Relaxed structures from a DFT study of Ru(CO)2 adsorbed on Ru(0001) precovered with 7.9 CO per nm²

They can include metastable forms and reference structures, such as a clean host or a free molecule. Learned potentials proposed many of the starting structures, and made any amorphous part.

A slab (C10O10Ru65), relaxed in rev-vdW-DF2 with the first 32 atoms held:
85
Lattice="10.8425 0 0 -5.4212 9.3898 0 0 0 25" pbc="T T F"
Ru 0 1.565 6
Ru 2.711 1.565 6
Ru 5.421 1.565 6
Ru 8.132 1.565 6
Ru -1.355 3.912 6
Ru 1.355 3.912 6
Ru 4.066 3.912 6
Ru 6.777 3.912 6
Ru -2.711 6.26 6
Ru 0 6.26 6
Ru 2.711 6.26 6
Ru 5.421 6.26 6
Ru -4.066 8.607 6
Ru -1.355 8.607 6
Ru 1.355 8.607 6
Ru 4.066 8.607 6
Ru 1.355 0.783 8.138
Ru 4.066 0.783 8.138
Ru 6.777 0.783 8.138
Ru 9.487 0.783 8.138
Ru 0 3.13 8.138
Ru 2.711 3.13 8.138
Ru 5.421 3.13 8.138
Ru 8.132 3.13 8.138
Ru -1.355 5.477 8.138
Ru 1.355 5.477 8.138
Ru 4.066 5.477 8.138
Ru 6.777 5.477 8.138
Ru -2.711 7.825 8.138
Ru 0 7.825 8.138
Ru 2.711 7.825 8.138
Ru 5.421 7.825 8.138
Ru 0.008 1.552 10.223
Ru 5.416 1.554 10.244
Ru 8.132 1.577 10.249
Ru -2.712 6.244 10.235
Ru -4.09 8.641 10.219
Ru -1.352 8.627 10.242
Ru 4.064 8.607 10.25
Ru 2.703 1.567 10.26
Ru -1.365 3.901 10.261
Ru 1.368 3.912 10.263
Ru 4.056 3.914 10.253
Ru 6.799 3.904 10.26
Ru 2.715 6.244 10.29
Ru -0.004 6.257 10.25
Ru 5.424 6.252 10.264
Ru 1.351 8.608 10.265
Ru -1.413 5.499 12.342
Ru 6.827 5.453 12.328
Ru -2.729 7.781 12.264
Ru 2.74 7.823 12.316
Ru 4.09 0.773 12.365
Ru 9.503 0.785 12.352
Ru -0.019 3.11 12.375
Ru 5.457 3.141 12.384
Ru 8.124 3.132 12.363
Ru 2.706 3.161 12.446
Ru 1.342 5.492 12.363
Ru 1.334 0.77 12.472
Ru 6.751 0.762 12.474
Ru 4.024 5.503 12.48
Ru 5.385 7.819 12.453
Ru -0.075 7.855 12.47
C 8.152 1.357 13.85
C 2.71 1.622 13.847
C -4.09 8.548 13.79
C 3.139 4.411 14.025
C -0.212 6.376 14.043
C 4.3 7.003 13.972
C 0.39 9.2 14.013
C -0.015 3.079 14.288
C 5.635 3.075 14.287
O 0.828 5.853 14.47
Ru -1.965 7.03 14.53
O -3.732 8.325 14.95
O 2.893 1.501 15.014
O 8.306 1.495 15.017
O 4.081 7.139 15.122
O 3.069 4.445 15.193
O 0.299 9.197 15.192
O 5.708 3.008 15.432
O 0.005 3.07 15.437
C -2.612 5.595 15.549
O 7.936 4.657 16.151

A slab (C10O10Ru65), relaxed in rev-vdW-DF2 with the first 32 atoms held:
85
Lattice="10.8425 0 0 -5.4212 9.3898 0 0 0 25" pbc="T T F"
Ru 0 1.565 6
Ru 2.711 1.565 6
Ru 5.421 1.565 6
Ru 8.132 1.565 6
Ru -1.355 3.912 6
Ru 1.355 3.912 6
Ru 4.066 3.912 6
Ru 6.777 3.912 6
Ru -2.711 6.26 6
Ru 0 6.26 6
Ru 2.711 6.26 6
Ru 5.421 6.26 6
Ru -4.066 8.607 6
Ru -1.355 8.607 6
Ru 1.355 8.607 6
Ru 4.066 8.607 6
Ru 1.355 0.783 8.138
Ru 4.066 0.783 8.138
Ru 6.777 0.783 8.138
Ru 9.487 0.783 8.138
Ru 0 3.13 8.138
Ru 2.711 3.13 8.138
Ru 5.421 3.13 8.138
Ru 8.132 3.13 8.138
Ru -1.355 5.477 8.138
Ru 1.355 5.477 8.138
Ru 4.066 5.477 8.138
Ru 6.777 5.477 8.138
Ru -2.711 7.825 8.138
Ru 0 7.825 8.138
Ru 2.711 7.825 8.138
Ru 5.421 7.825 8.138
Ru 1.358 3.913 10.234
Ru 6.788 3.93 10.239
Ru 5.432 6.246 10.246
Ru 0.012 6.267 10.249
Ru -1.33 8.601 10.245
Ru 4.063 8.601 10.218
Ru 0.015 1.563 10.302
Ru 2.713 1.559 10.252
Ru 5.435 1.573 10.251
Ru 8.13 1.557 10.28
Ru -1.342 3.896 10.27
Ru 4.071 3.901 10.254
Ru 2.72 6.249 10.251
Ru -2.715 6.26 10.264
Ru -4.055 8.614 10.296
Ru 1.353 8.598 10.261
Ru 6.768 0.766 12.309
Ru -2.639 7.789 12.335
Ru -0.023 7.815 12.319
Ru 5.353 7.797 12.323
Ru 4.088 0.739 12.425
Ru 1.363 0.776 12.362
Ru 9.496 0.794 12.373
Ru 0.005 3.094 12.375
Ru 2.678 3.084 12.397
Ru 5.482 3.138 12.414
Ru 8.137 3.117 12.357
Ru -1.38 5.493 12.423
Ru 1.334 5.487 12.392
Ru 4.085 5.48 12.398
Ru 6.78 5.536 12.351
Ru 2.722 7.864 12.425
C 9.478 2.307 13.835
C 4.306 0.298 14.257
C 2.583 2.892 14.283
C 5.941 3.055 14.258
C -1.715 5.386 14.286
C 4.075 5.507 14.294
C 1.145 5.67 14.276
C 2.668 8.389 14.251
Ru -4.168 8.062 14.351
O 9.419 2.347 15.019
O 4.437 0.056 15.384
O 2.558 2.807 15.435
O 6.174 2.998 15.39
O -1.852 5.277 15.429
O 4.033 5.507 15.447
O 1.06 5.783 15.422
O 2.633 8.673 15.373
C 0.84 0.08 15.545
C 6.581 6.861 15.82
O 0.591 0.876 16.337
O 6.535 6.19 16.753

A slab (C10O10Ru65), relaxed in rev-vdW-DF2 with the first 32 atoms held:
85
Lattice="10.8425 0 0 -5.4212 9.3898 0 0 0 25" pbc="T T F"
Ru 0 1.565 6
Ru 2.711 1.565 6
Ru 5.421 1.565 6
Ru 8.132 1.565 6
Ru -1.355 3.912 6
Ru 1.355 3.912 6
Ru 4.066 3.912 6
Ru 6.777 3.912 6
Ru -2.711 6.26 6
Ru 0 6.26 6
Ru 2.711 6.26 6
Ru 5.421 6.26 6
Ru -4.066 8.607 6
Ru -1.355 8.607 6
Ru 1.355 8.607 6
Ru 4.066 8.607 6
Ru 1.355 0.783 8.138
Ru 4.066 0.783 8.138
Ru 6.777 0.783 8.138
Ru 9.487 0.783 8.138
Ru 0 3.13 8.138
Ru 2.711 3.13 8.138
Ru 5.421 3.13 8.138
Ru 8.132 3.13 8.138
Ru -1.355 5.477 8.138
Ru 1.355 5.477 8.138
Ru 4.066 5.477 8.138
Ru 6.777 5.477 8.138
Ru -2.711 7.825 8.138
Ru 0 7.825 8.138
Ru 2.711 7.825 8.138
Ru 5.421 7.825 8.138
Ru 0.019 1.559 10.235
Ru 5.42 1.551 10.249
Ru 8.124 1.581 10.233
Ru -2.711 6.247 10.238
Ru -4.092 8.637 10.223
Ru -1.354 8.624 10.237
Ru 4.065 8.599 10.245
Ru 2.692 1.568 10.263
Ru -1.366 3.899 10.252
Ru 1.369 3.906 10.264
Ru 4.061 3.91 10.255
Ru 6.794 3.912 10.265
Ru 0 6.256 10.256
Ru 2.709 6.262 10.286
Ru 5.427 6.255 10.272
Ru 1.358 8.615 10.271
Ru 4.095 0.761 12.341
Ru 8.138 3.129 12.312
Ru 6.835 5.447 12.335
Ru -1.405 5.492 12.342
Ru -2.703 7.782 12.272
Ru 6.778 0.789 12.365
Ru 9.476 0.789 12.396
Ru -0.012 3.122 12.383
Ru 5.482 3.099 12.399
Ru 1.352 5.479 12.352
Ru 2.726 7.838 12.357
Ru 5.397 7.811 12.444
Ru 1.356 0.768 12.479
Ru 2.722 3.153 12.453
Ru 4.039 5.497 12.488
Ru -0.048 7.839 12.479
C 2.709 1.615 13.841
C -4.042 8.533 13.776
C 1.192 8.734 13.858
C 3.273 4.357 14.041
C -0.198 6.36 14.049
C 4.513 6.798 14.021
C 5.835 2.766 14.247
C 9.432 0.672 14.299
C 0.015 3.177 14.291
O 0.836 5.809 14.461
Ru -1.961 7 14.533
O -3.711 8.308 14.945
O 2.99 1.444 14.983
O 1.373 8.741 15.031
O 3.217 4.35 15.21
O 4.456 6.898 15.191
O 9.42 0.584 15.446
O 5.988 2.566 15.374
O 0.047 3.204 15.441
C -2.623 5.532 15.492
O 7.921 4.572 16.059

A slab (C10O10Ru65), relaxed in rev-vdW-DF2 with the first 32 atoms held:
85
Lattice="10.8425 0 0 -5.4212 9.3898 0 0 0 25" pbc="T T F"
Ru 0 1.565 6
Ru 2.711 1.565 6
Ru 5.421 1.565 6
Ru 8.132 1.565 6
Ru -1.355 3.912 6
Ru 1.355 3.912 6
Ru 4.066 3.912 6
Ru 6.777 3.912 6
Ru -2.711 6.26 6
Ru 0 6.26 6
Ru 2.711 6.26 6
Ru 5.421 6.26 6
Ru -4.066 8.607 6
Ru -1.355 8.607 6
Ru 1.355 8.607 6
Ru 4.066 8.607 6
Ru 1.355 0.783 8.138
Ru 4.066 0.783 8.138
Ru 6.777 0.783 8.138
Ru 9.487 0.783 8.138
Ru 0 3.13 8.138
Ru 2.711 3.13 8.138
Ru 5.421 3.13 8.138
Ru 8.132 3.13 8.138
Ru -1.355 5.477 8.138
Ru 1.355 5.477 8.138
Ru 4.066 5.477 8.138
Ru 6.777 5.477 8.138
Ru -2.711 7.825 8.138
Ru 0 7.825 8.138
Ru 2.711 7.825 8.138
Ru 5.421 7.825 8.138
Ru -1.346 3.896 10.222
Ru 4.072 3.896 10.22
Ru -1.342 8.6 10.232
Ru 4.065 8.6 10.231
Ru 0.019 1.559 10.259
Ru 2.7 1.556 10.26
Ru 5.439 1.565 10.256
Ru 8.125 1.561 10.255
Ru 1.363 3.911 10.302
Ru 6.785 3.921 10.277
Ru 0.025 6.247 10.252
Ru 2.696 6.248 10.252
Ru -2.711 6.264 10.255
Ru 5.434 6.258 10.252
Ru -4.059 8.593 10.307
Ru 1.362 8.6 10.253
Ru 6.775 0.763 12.311
Ru -2.631 7.791 12.34
Ru 5.341 7.785 12.337
Ru 1.351 0.751 12.359
Ru 4.074 0.809 12.402
Ru 9.491 0.808 12.403
Ru 0.007 3.108 12.373
Ru 2.707 3.109 12.376
Ru 5.441 3.127 12.369
Ru 8.115 3.125 12.366
Ru -1.361 5.444 12.399
Ru 4.072 5.443 12.398
Ru 1.36 5.465 12.369
Ru 6.783 5.549 12.369
Ru -0.015 7.82 12.411
Ru 2.729 7.818 12.415
C 1.367 3.652 13.844
C 6.788 3.177 13.933
C 9.443 1.341 14.232
C 4.088 1.363 14.226
C -1.436 5.099 14.271
C 4.16 5.099 14.27
C -0.171 7.882 14.305
C 2.855 7.867 14.31
Ru -4.069 7.963 14.329
O 1.355 3.828 15.018
O 6.778 3.199 15.111
O 4.129 1.623 15.354
O 9.393 1.596 15.36
O -1.458 4.919 15.411
O 4.186 4.923 15.41
C 1.351 0.065 15.499
O -0.261 7.92 15.456
O 2.933 7.898 15.462
C 6.792 6.708 15.764
O 1.351 0.946 16.24
O 6.798 5.975 16.65
